Relaxed surfaces of RbMo2O6 (Cmmm)

Miller indices refer to the conventional cell with roughly a = 3.7 Å, b = 18.4 Å, c = 3.8 Å. A slab's termination, or an adsorbate's site, needn't be the most stable one. Unless it was free, the lattice is the bulk crystal's, which may come from another functional.

A (010) slab (8 Mo, 24 O and 4 Rb atoms), relaxed in r2SCAN with the first 18 atoms held:
36
Lattice="5.3216 0 0 0.0983 5.3207 0 0 0 34.366" pbc="T T F"
O 0 0 13.455
O 2.71 2.66 13.455
O 2.661 0 13.871
O 0.049 2.66 13.871
Mo 4.016 1.33 13.993
Mo 1.404 3.991 13.993
O 4.016 1.33 15.727
O 1.404 3.991 15.727
Rb 1.355 1.33 17.183
Rb 4.065 3.991 17.183
O 4.016 1.33 18.639
O 1.404 3.991 18.639
Mo 4.016 1.33 20.373
Mo 1.404 3.991 20.373
O 2.661 0 20.495
O 0.049 2.66 20.495
O 0 0 20.911
O 2.71 2.66 20.911
Rb 2.661 0 8.639
O 0 0 9.41
O 2.71 2.66 9.41
Mo 0 0 11.139
Mo 2.71 2.66 11.139
O 1.409 1.275 11.262
O 4.011 4.045 11.262
O 4.06 1.374 11.672
O 1.36 3.947 11.672
O 4.06 1.374 22.694
O 1.36 3.947 22.694
O 1.409 1.275 23.104
O 4.011 4.045 23.104
Mo 0 0 23.227
Mo 2.71 2.66 23.227
O 0 0 24.956
O 2.71 2.66 24.956
Rb 2.661 0 25.727

A (010) slab (4 Mo, 12 O and 2 Rb atoms), relaxed in r2SCAN:
18
Lattice="3.728 0 0 0 3.7975 0 0 0 32.5881" pbc="T T F"
O 0 0 8.072
O 1.864 1.899 8.208
Mo 1.864 0 8.526
O 1.864 0 10.241
Rb 0 1.899 11.802
O 1.864 0 13.13
Mo 1.864 0 14.874
O 1.864 1.899 14.971
O 0 0 15.413
O 1.864 0 17.175
O 0 1.899 17.617
Mo 0 0 17.714
O 0 0 19.458
Rb 1.864 1.899 20.786
O 0 0 22.347
Mo 0 0 24.062
O 0 1.899 24.38
O 1.864 0 24.516

A (151) slab (10 Mo, 30 O and 5 Rb atoms), relaxed in r2SCAN with the first 17 atoms held:
45
Lattice="5.3216 0 0 1.2076 11.379 0 0 0 27.1492" pbc="T T F"
Mo 5.223 0.522 11.71
O 2.513 5.846 12.267
O 1.158 8.13 12.272
O 3.819 8.467 12.515
O 5.125 10.687 12.475
O 5.223 1.928 12.723
O 2.464 11.024 12.718
Mo 2.513 7.253 13.28
Rb 2.563 3.11 13.575
Mo 3.819 10.346 13.869
O 5.223 4.292 14.426
O 3.868 6.575 14.431
O 2.513 9.132 14.634
O 1.208 6.912 14.674
O 2.612 0.373 14.882
O 5.174 9.469 14.877
Mo 5.223 5.698 15.439
O 2.505 11.051 7.776
O 2.618 2.607 8.127
O 2.068 8.331 8.203
Rb 2.668 5.783 8.76
Mo 2.353 9.85 8.969
Mo 2.427 2.138 9.765
O 3.835 9.715 9.969
O 1.091 0.967 10.218
O 4.992 7.274 10.212
O 6.343 10.052 10.309
O 3.872 1.344 10.451
O 2.187 3.622 10.67
Mo 5.134 8.715 11.147
Rb 5.15 4.851 11.677
Rb 5.297 1.368 15.473
Mo 1.198 8.883 16.003
O 2.939 2.598 16.479
O 1.253 4.875 16.698
O 5.312 7.546 16.84
O 4.034 5.252 16.931
O 1.341 10.325 16.938
O 2.498 7.884 17.181
Mo 2.698 4.081 17.384
Mo 3.98 7.748 18.18
Rb 2.457 0.437 18.39
O 4.265 9.268 18.946
O 2.507 3.613 19.022
O 3.827 6.548 19.373
